Relaxed structures from a DFT study of these cases:
- an inhibitor layer of acetone (bound by acetone → C3H5O* + ½ H2) on bare Cu(111)
- a full inhibitor layer of acetone (bound by acetone → C3H5O* + ½ H2) on bare Cu(111)

They can include metastable forms and reference structures, such as a clean host or a free molecule. Learned potentials proposed many of the starting structures, and made any amorphous part.

A slab (C18Cu108H30O6), relaxed in r2SCAN+rVV10 with the first 54 atoms held:
162
Lattice="13.0813 0 0 -6.5407 11.3288 0 0 0 22.5" pbc="T T F"
Cu 2.907 0 6
Cu 7.267 0 6
Cu 11.628 0 6
Cu 0.727 1.259 6
Cu 5.087 1.259 6
Cu 9.448 1.259 6
Cu -1.454 2.518 6
Cu 2.907 2.518 6
Cu 7.267 2.518 6
Cu 0.727 3.776 6
Cu 5.087 3.776 6
Cu 9.448 3.776 6
Cu -1.454 5.035 6
Cu 2.907 5.035 6
Cu 7.267 5.035 6
Cu -3.634 6.294 6
Cu 0.727 6.294 6
Cu 5.087 6.294 6
Cu -1.454 7.553 6
Cu 2.907 7.553 6
Cu 7.267 7.553 6
Cu -3.634 8.811 6
Cu 0.727 8.811 6
Cu 5.087 8.811 6
Cu -5.814 10.07 6
Cu -1.453 10.07 6
Cu 2.907 10.07 6
Cu 1.454 0 8.056
Cu 5.814 0 8.056
Cu 10.174 0 8.056
Cu -0.727 1.259 8.056
Cu 3.634 1.259 8.056
Cu 7.994 1.259 8.056
Cu 1.454 2.518 8.056
Cu 5.814 2.518 8.056
Cu 10.174 2.518 8.056
Cu -0.727 3.776 8.056
Cu 3.634 3.776 8.056
Cu 7.994 3.776 8.056
Cu -2.907 5.035 8.056
Cu 1.454 5.035 8.056
Cu 5.814 5.035 8.056
Cu -0.727 6.294 8.056
Cu 3.634 6.294 8.056
Cu 7.994 6.294 8.056
Cu -2.907 7.553 8.056
Cu 1.454 7.553 8.056
Cu 5.814 7.553 8.056
Cu -5.087 8.811 8.056
Cu -0.727 8.811 8.056
Cu 3.634 8.811 8.056
Cu -2.907 10.07 8.056
Cu 1.454 10.07 8.056
Cu 5.814 10.07 8.056
Cu 4.363 0.008 10.094
Cu 2.177 1.22 10.134
Cu 10.91 1.25 10.123
Cu -0.026 2.494 10.111
Cu 4.363 2.499 10.088
Cu 8.715 2.502 10.063
Cu 2.171 3.755 10.073
Cu 6.556 3.764 10.129
Cu -0.017 5.017 10.082
Cu 4.352 5.026 10.057
Cu 8.701 5.017 10.106
Cu -2.166 6.278 10.114
Cu 2.147 6.276 10.089
Cu 6.548 6.281 10.141
Cu 8.695 7.541 10.091
Cu 4.35 7.562 10.098
Cu -2.179 8.79 10.088
Cu 2.168 8.794 10.07
Cu 6.516 8.773 10.113
Cu -4.367 10.065 10.071
Cu 4.358 10.066 10.145
Cu 2.152 11.306 10.1
Cu 6.523 11.312 10.066
Cu 6.541 1.248 10.164
Cu 10.902 3.769 10.152
Cu -0.009 7.55 10.159
Cu 0.002 10.058 10.156
Cu 7.246 10.046 12.035
Cu 0.727 1.219 12.124
Cu 9.447 1.221 12.052
Cu 2.882 2.522 12.106
Cu 0.754 3.729 12.086
Cu 5.059 3.811 12.066
Cu 9.424 3.775 12.104
Cu 2.901 5.003 12.105
Cu 0.72 6.22 12.137
Cu 5.031 6.267 12.075
Cu 9.445 6.281 12.066
Cu 2.874 7.479 12.085
Cu -3.667 8.789 12.053
Cu 2.879 10.047 12.104
Cu -1.487 10.08 12.091
Cu 7.25 0.017 12.234
Cu 5.091 1.33 12.163
Cu -1.463 2.542 12.213
Cu 7.315 2.519 12.182
Cu -1.418 5.017 12.214
Cu 7.247 5.087 12.224
Cu -1.466 7.607 12.183
Cu 0.779 8.762 12.216
Cu 5.041 8.782 12.185
Cu -3.653 11.248 12.186
Cu 5.116 11.306 12.199
Cu 7.281 7.55 12.259
H 2.847 9.812 13.95
C 12.749 0.38 14.037
H 0.529 1.077 14.007
C 8.294 2.811 14.019
H 9.243 3.379 13.996
C 1.949 9.156 14.016
H -1.648 10.282 13.966
C -2.72 10.552 14.032
O 4.43 1.505 14.067
C -0.48 5.446 14.126
H 0.376 6.143 14.099
O -1.994 7.264 14.137
O 11.315 2.236 14.231
O 7.047 4.797 14.221
O 5.026 8.655 14.198
H 7.637 8.989 14.197
C 7.282 7.964 14.336
O 0.576 11.056 14.274
C 3.694 0.563 14.501
H 8.452 1.844 14.487
C -1.694 6.076 14.508
H 2.246 8.232 14.508
H 6.461 10.76 14.499
C 11.602 1.041 14.558
C 7.254 3.605 14.593
H -0.243 4.499 14.601
H -3.276 9.786 14.567
C 0.89 9.885 14.645
C 5.913 7.874 14.684
H 7.98 7.328 14.868
H 9.395 5.51 15.058
H 4.783 6.12 15.081
H -0.669 8.609 15.324
H 9.679 0.524 15.371
H 2.241 1.87 15.376
C -2.662 5.374 15.414
H -2.434 4.313 15.508
C 10.736 0.34 15.567
C 2.721 0.914 15.589
H 5.397 3.438 15.644
C 5.399 6.834 15.637
H 4.391 10.597 15.583
H 1.974 0.139 15.75
H 6.404 1.965 15.688
C 6.414 3.054 15.705
C 0.1 9.26 15.757
H 6.192 6.286 16.14
H -0.4 10.037 16.333
H -2.594 5.843 16.402
H 4.75 7.336 16.359
H 0.729 8.647 16.404
H 3.295 1.036 16.514
H 10.962 0.759 16.553
H 6.858 3.39 16.649
